Relaxed crystal structures

YbTl (Pm-3m), relaxed in r2SCAN:
{"group": "Pm-3m", "cell": {"a": 3.8}, "sites": [["Yb", "1a", 0, 0, 0], ["Tl", "1b", 0.5, 0.5, 0.5]]}

SrTl (Pm-3m), relaxed in r2SCAN:
{"group": "Pm-3m", "cell": {"a": 4.065}, "sites": [["Sr", "1a", 0, 0, 0], ["Tl", "1b", 0.5, 0.5, 0.5]]}

RaPt (Pm-3m), relaxed in PBE:
{"group": "Pm-3m", "cell": {"a": 3.942}, "sites": [["Ra", "1a", 0, 0, 0], ["Pt", "1b", 0.5, 0.5, 0.5]]}

RaAg (Pm-3m), relaxed in r2SCAN:
{"group": "Pm-3m", "cell": {"a": 4.203}, "sites": [["Ra", "1a", 0, 0, 0], ["Ag", "1b", 0.5, 0.5, 0.5]]}

RaBa (Pm-3m), relaxed in PBE:
{"group": "Pm-3m", "cell": {"a": 5.109}, "sites": [["Ra", "1a", 0, 0, 0], ["Ba", "1b", 0.5, 0.5, 0.5]]}

NaRa (Pm-3m), relaxed in r2SCAN:
{"group": "Pm-3m", "cell": {"a": 4.869}, "sites": [["Ra", "1a", 0, 0, 0], ["Na", "1b", 0.5, 0.5, 0.5]]}

BaPd (Pm-3m), relaxed in r2SCAN:
{"group": "Pm-3m", "cell": {"a": 3.871}, "sites": [["Ba", "1a", 0, 0, 0], ["Pd", "1b", 0.5, 0.5, 0.5]]}
